Relaxed surfaces of In3Ga3Al2As8 (I-43m)

Miller indices refer to the conventional cell with roughly a = 11.6 Å. A slab's termination, or an adsorbate's site, needn't be the most stable one. Unless it was free, the lattice is the bulk crystal's, which may come from another functional.

A (110) slab (8 Al, 32 As, 12 Ga and 12 In atoms), relaxed in r2SCAN+rVV10 with the first 32 atoms held:
64
Lattice="10.0636 0 0 -3.3545 9.4881 0 0 0 28.7196" pbc="T T F"
As 2.574 0.066 11.145
As -0.796 2.449 11.145
Ga 5.032 0 11.278
Al 1.685 2.383 11.259
Ga -1.677 4.744 11.278
Al 5.04 7.127 11.298
As 5.929 4.81 11.412
As 2.558 7.193 11.412
As 2.574 3.641 13.209
As 5.711 1.192 13.323
In 8.325 1.229 13.258
Ga 5.032 3.558 13.333
As -0.78 5.782 13.323
Ga 1.677 5.93 13.333
In -1.616 8.259 13.258
As 5.845 8.266 13.27
As 2.593 0 15.387
Al 5.008 0 15.387
As -0.864 2.445 15.387
In 1.738 2.459 15.387
As 5.913 4.59 15.387
Al -1.669 4.721 15.387
In 4.971 7.029 15.387
As 2.357 7.105 15.387
Ga 5.032 3.558 17.441
Ga 1.677 5.93 17.441
As 5.711 1.192 17.451
In 8.325 1.229 17.516
As -0.78 5.782 17.451
In -1.616 8.259 17.516
As 5.845 8.266 17.504
As 2.574 3.641 17.565
As 5.873 4.579 6.825
As 2.359 7.064 6.825
As 8.948 2.234 6.976
As -0.876 9.181 6.976
In 4.849 6.858 7.533
In 1.399 1.979 7.565
Al 8.119 4.415 7.659
Al 1.456 9.127 7.659
Ga 8.416 1.208 9.16
In 5.138 3.579 9.182
In 1.662 6.037 9.182
Ga -1.667 8.338 9.16
As 5.952 1.074 9.268
As 2.521 3.565 9.281
As -0.972 5.97 9.268
As 5.931 8.388 9.346
As 5.936 4.823 19.361
As 2.569 7.204 19.361
Al 5.05 7.141 19.522
Ga 5.074 0.024 19.553
As 2.595 0.12 19.623
As -0.752 2.487 19.623
Al 1.735 2.454 19.629
Ga -1.669 4.792 19.553
Ga 8.218 0.841 21.008
Ga -1.947 8.029 21.008
In 4.867 3.212 21.103
In 1.406 5.659 21.103
As 5.793 8.193 21.626
As 5.914 0.909 21.698
As -1.114 5.878 21.698
As 2.379 3.364 21.826

A (110) slab (8 Al, 32 As, 12 Ga and 12 In atoms), relaxed in r2SCAN+rVV10 with the first 32 atoms held:
64
Lattice="10.0636 0 0 -3.3545 9.4881 0 0 0 28.9763" pbc="T T F"
In 1.616 2.285 11.412
As 9.066 2.361 11.412
As 5.948 4.744 11.412
Al 8.362 4.744 11.412
As 2.49 7.189 11.412
In 5.093 7.203 11.412
As -0.796 9.334 11.412
Al 1.685 9.466 11.412
As 5.929 1.038 13.476
Ga 8.386 1.186 13.466
As 2.49 3.522 13.529
In 5.093 3.515 13.541
As -0.998 5.936 13.476
In 1.616 5.973 13.541
Ga -1.677 8.302 13.466
As 5.929 8.385 13.589
As 2.574 0.066 15.387
As -0.796 2.449 15.387
Ga 5.032 0 15.52
Al 1.685 2.383 15.501
Ga -1.677 4.744 15.52
Al 5.04 7.127 15.54
As 5.929 4.81 15.653
As 2.558 7.193 15.653
In 8.325 1.229 17.499
As 2.574 3.641 17.451
In -1.616 8.259 17.499
As 5.845 8.266 17.511
As 5.711 1.192 17.565
Ga 5.032 3.558 17.574
As -0.78 5.782 17.565
Ga 1.677 5.93 17.574
As 5.872 4.79 6.956
As 2.558 7.133 6.956
As 9.086 2.272 7.186
As -0.887 9.324 7.186
Al 4.876 6.896 7.723
Al 1.383 1.956 7.793
Ga 8.134 4.451 7.767
Ga 1.485 9.153 7.767
As 2.49 3.521 9.236
In 5.102 3.584 9.191
In 1.678 6.005 9.191
Ga 8.383 1.227 9.305
Ga -1.638 8.312 9.305
As 5.964 8.434 9.257
As 5.921 1.096 9.395
As -0.941 5.947 9.395
As 2.579 0.017 19.644
As -0.843 2.437 19.644
As 5.952 4.647 19.59
As 2.397 7.16 19.59
Al 5.004 0.039 19.669
In 1.766 2.497 19.709
Al -1.631 4.731 19.669
In 5.02 7.1 19.748
Ga 4.805 3.244 21.186
Ga 1.457 5.611 21.186
In 8.094 0.85 21.349
In -1.896 7.914 21.349
As 5.556 1.047 21.849
As -0.865 5.587 21.849
As 2.556 3.615 21.987
As 5.705 8.068 22.136

A (321) slab (16 Al, 64 As, 24 Ga and 24 In atoms), relaxed in r2SCAN+rVV10 with the first 42 atoms held:
128
Lattice="10.0636 0 0 -3.3545 25.1031 0 0 0 26.7628" pbc="T T F"
As 2.558 10.875 11.153
In 4.971 14.809 11.744
Ga 1.677 2.241 11.829
Ga 8.386 8.517 11.829
As 2.357 14.795 11.817
As -0.998 21.058 11.832
As 9.283 2.36 11.918
As 5.929 8.623 11.933
In 1.616 20.987 11.857
As -0.796 6.305 12.454
In -1.616 12.486 12.548
As 2.357 0.009 12.612
Al 1.685 6.28 12.583
As 5.845 12.496 12.557
Al 5.04 18.806 12.612
In 4.971 0.065 12.662
As 2.558 18.682 12.655
As 2.574 4.053 13.234
Ga 5.032 4.034 13.381
As -0.78 10.167 13.421
Ga 1.677 10.31 13.381
In -1.616 16.668 13.353
As 5.845 16.655 13.358
As 2.49 22.848 13.453
In 5.093 22.845 13.466
As 2.574 8.107 14.014
Al 8.394 1.81 14.173
Ga 5.032 8.069 14.158
As -0.761 14.345 14.158
Al 1.653 14.345 14.158
As 5.929 20.484 14.216
Ga -1.677 20.62 14.158
As 5.913 1.909 14.259
In 8.325 5.844 14.849
As 5.711 5.83 14.923
As 2.357 12.093 14.938
Ga 1.677 18.379 14.934
Ga -1.677 24.655 14.934
In 4.971 12.021 14.963
As -0.78 18.498 15.024
As 5.929 24.76 15.039
As -0.796 22.443 15.56
As -0.919 16.561 7.284
As 5.872 3.882 7.362
As 9.08 0.955 7.682
As 5.771 6.375 7.708
In 1.426 15.568 7.823
As -0.915 19.029 7.839
Ga 8.114 3.152 7.881
As 2.424 13.179 7.884
Ga 1.272 0.816 8.499
In 5.416 21.687 8.515
Al 7.896 7.068 8.599
Ga 4.723 13.306 8.554
Al 1.302 19.558 8.608
As -1.336 23.62 8.609
In 1.947 9.444 8.696
As 5.65 11.081 8.673
As 9.234 5.043 8.826
As 2.689 17.57 8.891
In 1.172 23.648 9.141
In 1.696 4.955 9.332
Ga 7.963 11.141 9.268
As 5.995 15.256 9.284
Al -1.571 15.395 9.401
Ga 5.037 17.459 9.38
As 2.552 21.455 9.372
As 2.626 2.569 9.526
Al 5.129 2.821 9.498
As -0.944 9.005 9.488
As -0.798 13.067 10.047
As 5.825 0.565 10.169
In 8.463 0.432 10.254
In 5.078 6.701 10.303
Ga 1.71 12.969 10.268
Ga -1.663 19.205 10.257
As 5.933 19.409 10.343
As 2.49 7.107 10.376
As -0.762 17.059 11.005
As 5.815 23.139 10.967
Ga 8.38 4.474 11.124
Al 4.996 10.771 11.067
Ga 1.676 17.015 11.127
Al -1.834 23.314 11.052
As 5.933 4.384 11.193
Al 8.335 9.828 15.64
Al 1.666 22.407 15.645
As 9.239 3.544 15.679
As 2.446 16.153 15.675
In 1.806 3.685 15.757
As 5.879 9.702 15.803
In 5.082 16.354 15.873
As 2.753 20.217 16.253
As -0.672 7.733 16.369
As 2.595 1.231 16.49
Ga 5.079 1.485 16.524
In 2.053 7.615 16.579
As 5.849 13.92 16.6
In -1.576 14.056 16.63
Ga 5.348 20.139 16.599
As 2.714 24.278 16.954
As -0.713 11.542 17.134
Al 4.897 5.288 17.27
Ga 1.882 11.586 17.331
Al -1.695 17.936 17.322
Ga 5.232 24.111 17.339
As 2.49 5.292 17.656
Ga 1.403 15.274 17.682
As 5.924 18.024 17.656
In 8.087 2.607 17.81
In -1.808 21.924 18.032
In 7.644 7.3 18.107
Ga 4.881 9.304 18.086
In 1.065 19.774 18.07
As 5.651 21.909 18.245
As 5.597 3.099 18.285
As 2.478 9.476 18.361
Al 4.628 12.994 18.442
As -0.815 15.843 18.388
Al 1.378 0.439 18.457
Ga 7.588 11.422 18.631
In 1.058 24.146 18.832
As 2.312 13.413 18.952
As 9.153 0.653 19.121
As 5.412 7.036 19.094
As -1.112 19.581 19.186
As 5.611 11.155 19.758
As -1.117 23.83 19.963

A (431) slab (20 Al, 80 As, 30 Ga and 30 In atoms), relaxed in r2SCAN+rVV10 with the first 64 atoms held:
160
Lattice="10.0636 0 0 3.3545 34.2098 0 0 0 25.4265" pbc="T T F"
Al 5.04 1.952 10.742
Ga 8.386 10.526 10.736
Ga 5.032 27.631 10.736
As 2.558 1.824 10.773
As 5.929 10.636 10.836
Al 11.749 19.094 10.753
As 9.267 19.185 10.847
As 12.638 27.485 10.762
As 5.929 25.379 11.166
As 9.066 8.231 11.314
Ga 5.032 16.776 11.306
Ga 8.386 25.328 11.306
As 9.199 33.952 11.289
In 11.802 33.965 11.285
In 1.616 8.284 11.368
As 2.574 16.872 11.42
As 5.913 14.516 11.728
In 11.68 23.05 11.793
As 2.49 5.901 11.946
Al 8.394 14.48 11.854
As 9.066 23.029 11.865
Al 5.008 31.578 11.876
As 12.657 31.578 11.876
In 5.093 5.897 11.959
As 9.283 12.202 12.3
Ga 8.386 3.618 12.446
Ga 1.677 12.171 12.446
As 2.49 20.673 12.393
In 5.093 20.663 12.383
As 5.711 29.265 12.448
As 5.929 3.477 12.491
In 8.325 29.192 12.466
Ga 1.677 1.316 13.015
Al 5.04 9.884 13.032
As 5.929 18.274 13.041
Ga 8.386 18.421 13.015
Al 11.749 26.951 13.021
As 9.283 1.426 13.115
As 2.558 9.975 13.126
As 9.267 26.824 13.052
As 9.283 16.169 13.445
Ga 8.386 7.566 13.585
Ga 1.677 16.118 13.585
As 2.49 24.741 13.567
In 5.093 24.755 13.564
As 5.711 33.231 13.593
In 8.325 33.283 13.647
As 5.929 7.661 13.699
As 9.267 5.306 14.007
Al 1.685 5.269 14.133
As 2.357 13.819 14.144
In 4.971 13.84 14.072
As 5.948 22.368 14.155
Al 8.362 22.368 14.155
As 9.199 30.9 14.225
In 11.802 30.896 14.238
As 2.574 2.992 14.579
Ga 5.032 2.96 14.724
As 5.845 11.462 14.672
In 8.448 11.453 14.662
In 11.68 19.981 14.745
As 9.066 20.054 14.727
Ga 5.032 28.618 14.724
As 12.638 28.476 14.77
As 9.329 33 6.916
As 2.371 15.959 7.017
As 5.594 24.511 7.11
As 8.744 7.266 7.182
As 2.317 4.527 7.512
In 1.081 6.795 7.594
As 12.614 30.473 7.56
As 5.517 13.287 7.724
In 7.928 23.892 7.688
Al 11.468 32.61 7.726
Al 4.503 15.501 7.766
As 9.213 21.646 7.806
As 5.73 2.182 8.343
In 4.76 4.597 8.328
As 9.078 10.796 8.339
In 8.026 13.169 8.345
As 2.331 19.556 8.387
As 5.666 28.112 8.364
Ga 4.777 30.373 8.444
Ga 11.497 21.796 8.505
As 9.248 0.405 8.767
As 2.341 8.91 8.808
As 5.616 17.453 8.946
Ga 7.994 2.536 8.987
Al 1.298 11.094 9.02
Ga 4.63 19.705 8.99
As 9.166 25.965 9.002
Al 7.987 28.143 9.014
In 8.533 32.393 9.239
Al 5.137 23.835 9.324
Al 8.402 6.671 9.44
In 4.837 8.835 9.362
In 1.843 15.257 9.409
In 8.135 17.352 9.446
As 2.613 23.719 9.386
Ga 1.448 0.125 9.497
As 5.954 6.544 9.546
Ga 11.515 25.81 9.477
As 9.268 15.069 9.621
As 5.869 32.196 9.626
As 5.894 21.489 10.002
In 11.783 29.875 9.995
In 1.629 4.204 10.052
Ga 5.016 12.834 10.086
Ga 8.387 21.383 10.105
As 9.16 29.928 10.07
As 9.057 4.334 10.192
As 2.545 12.786 10.237
As 9.309 9.041 15.311
Ga 1.723 9.319 15.345
As 2.61 17.608 15.308
Al 5.103 17.827 15.331
Ga 8.455 26.427 15.338
As 5.975 0.765 15.403
Al 8.469 0.824 15.388
As 5.973 26.441 15.374
As 2.714 6.998 15.597
As 6.033 15.574 15.737
As 9.249 24.06 15.726
Ga 5.235 6.744 15.925
In 8.7 15.302 15.93
Ga 5.324 32.367 15.929
As 12.79 32.746 15.86
In 11.963 23.855 16.04
In 8.251 4.474 16.365
Al 1.522 12.983 16.38
Al 8.294 30.072 16.363
In 4.92 21.509 16.465
As 5.814 30.078 16.542
In 1.511 1.783 16.638
As 5.626 4.451 16.578
Ga 8.106 18.886 16.623
In 4.735 10.297 16.717
As 9.177 12.896 16.733
Ga 11.493 27.463 16.653
As 2.332 21.435 16.832
Ga 8.195 33.749 17.138
Al 8.088 8.064 17.187
As 2.25 10.758 17.245
Ga 11.442 16.681 17.178
Al 4.755 25.391 17.186
As 9.172 27.86 17.17
As 9.115 2.158 17.313
As 5.811 19.141 17.259
Ga 7.552 23.715 17.263
Ga 11.038 32.175 17.263
In 1.024 6.572 17.405
In 4.28 15.071 17.444
As 5.796 8.231 17.844
As 9.205 17.131 17.844
As 5.914 33.912 17.783
As 12.545 25.696 17.898
As 9.024 31.716 18.246
As 2.019 14.608 18.34
As 5.618 23.447 18.417
As 8.91 6.193 18.502

A (431) slab (20 Al, 80 As, 30 Ga and 30 In atoms), relaxed in r2SCAN+rVV10 with the first 63 atoms held:
160
Lattice="10.0636 0 0 3.3545 34.2098 0 0 0 25.2102" pbc="T T F"
In 8.325 4.629 10.505
As 5.711 4.608 10.578
Al 1.653 13.158 10.588
As 9.302 13.158 10.588
Al 8.394 30.269 10.567
As 2.49 21.69 10.658
In 5.093 21.686 10.672
As 9.283 27.992 11.013
In 1.738 2.243 11.096
As 9.199 2.252 11.106
As 2.357 10.844 11.161
In 4.971 10.771 11.179
As 5.929 19.266 11.203
Ga 8.386 19.407 11.158
Ga 11.741 27.96 11.158
Ga 5.032 0 11.728
Al 8.394 8.531 11.733
Ga 1.677 17.105 11.728
Al 5.04 25.673 11.744
As 5.913 8.403 11.765
As 9.283 17.215 11.828
As 2.558 25.764 11.839
As 5.929 34.064 11.754
As 9.283 31.958 12.158
In 1.738 6.334 12.277
As 9.199 6.321 12.28
As 2.357 14.81 12.306
Ga 8.386 23.355 12.298
Ga 11.741 31.907 12.298
In 4.971 14.862 12.36
As 5.929 23.45 12.411
As 9.267 21.095 12.72
Al 11.749 21.058 12.846
In 4.971 29.629 12.784
As 2.593 3.947 12.867
Al 5.008 3.947 12.867
As 5.845 12.48 12.937
As 12.42 29.608 12.857
In 8.448 12.476 12.951
As 2.574 18.781 13.292
As 5.711 1.634 13.44
Ga 1.677 10.197 13.437
Ga 5.032 18.75 13.437
In 8.448 27.242 13.375
As 5.845 27.252 13.385
In 8.325 1.561 13.458
As 9.283 10.056 13.482
Ga 5.032 7.895 14.007
Al 8.394 16.463 14.023
As 9.283 24.853 14.033
Ga 11.741 24.999 14.007
As 12.622 33.403 14.044
Al 5.04 33.53 14.012
As 2.574 8.004 14.107
As 5.913 16.554 14.118
As 2.574 22.747 14.437
As 5.711 5.6 14.585
In 8.325 5.652 14.639
Ga 1.677 14.144 14.577
Ga 5.032 22.697 14.577
As 5.845 31.32 14.559
In 8.448 31.333 14.556
As 9.283 14.24 14.69
As 8.954 1.473 7.12
As 2.412 9.939 7.08
As 5.649 18.46 7.075
As 9.119 27.101 7.073
As 9.165 16.086 7.423
As 12.36 24.509 7.43
Ga 7.858 18.114 7.643
As 5.519 33.088 7.594
Ga 1.071 1.013 7.68
As 5.835 7.315 7.669
Al 4.592 9.409 7.695
Al 11.316 26.654 7.702
As 9.149 5.117 7.986
As 5.725 22.05 8.053
As 8.927 30.573 8.12
As 2.055 13.596 8.156
In 4.776 24.468 8.169
Ga 8.18 7.306 8.282
Ga 11.399 15.907 8.29
In 8.024 33.015 8.267
As 2.449 2.995 8.576
As 5.721 11.405 8.617
In 4.552 13.759 8.66
Al 1.368 5.229 8.755
As 8.97 20.062 8.795
Al 7.946 22.31 8.841
In 11.379 30.859 8.783
As 12.592 28.506 8.852
In 8.209 11.302 9.205
In 11.485 19.842 9.247
Ga 8.488 26.441 9.24
Al 8.431 0.758 9.308
Ga 4.734 2.829 9.304
Ga 1.801 9.295 9.257
Al 5.134 17.838 9.292
Ga 4.868 28.473 9.404
As 5.908 0.744 9.52
As 9.363 9.036 9.503
As 2.624 17.592 9.471
As 5.978 26.362 9.546
Ga 5.039 6.898 9.946
As 2.573 7.002 9.892
In 8.44 15.547 9.909
Ga 4.98 32.624 9.932
As 5.818 15.572 9.985
As 9.037 24.109 10.045
In 11.681 24.082 9.953
As 12.582 32.713 10.135
As 5.908 30.367 10.447
As 2.574 11.874 15.008
As 5.742 20.386 15.114
In 8.387 20.566 15.147
Al 5.069 11.934 15.171
As 9.309 28.94 15.168
Al 11.741 29.076 15.178
As 9.192 3.263 15.284
In 1.76 3.424 15.297
As 6.066 9.607 15.469
As 9.382 18.103 15.541
As 2.642 0.896 15.642
As 12.59 26.725 15.575
Ga 5.239 0.856 15.781
Ga 8.598 9.382 15.793
In 1.988 17.889 15.773
In 5.232 26.405 15.865
Ga 4.932 15.6 16.222
Al 8.303 24.119 16.241
Ga 11.62 32.721 16.222
Al 1.609 7.18 16.305
Ga 8.076 13.02 16.411
Ga 4.712 4.505 16.504
As 2.507 15.449 16.47
In 11.538 21.632 16.542
As 5.851 23.976 16.503
As 9.202 32.858 16.544
As 9.22 7.18 16.587
In 4.723 30.129 16.588
Al 7.975 2.168 17.029
As 5.789 13.405 16.992
Al 4.692 19.304 17.029
Ga 0.842 0.564 17.072
In 1.34 10.854 17.056
Ga 10.929 26.163 17.092
As 12.29 30.5 17.085
As 2.494 5.028 17.237
As 9.077 22.001 17.213
In 8.116 27.894 17.202
In 4.386 9.07 17.262
In 7.644 17.581 17.254
As 5.655 2.533 17.559
As 8.906 11.096 17.583
As 2.47 19.602 17.789
As 5.67 28.111 17.899
As 8.916 0.187 18.134
As 5.393 17.257 18.204
As 9.036 25.628 18.228
As 2.183 8.693 18.323
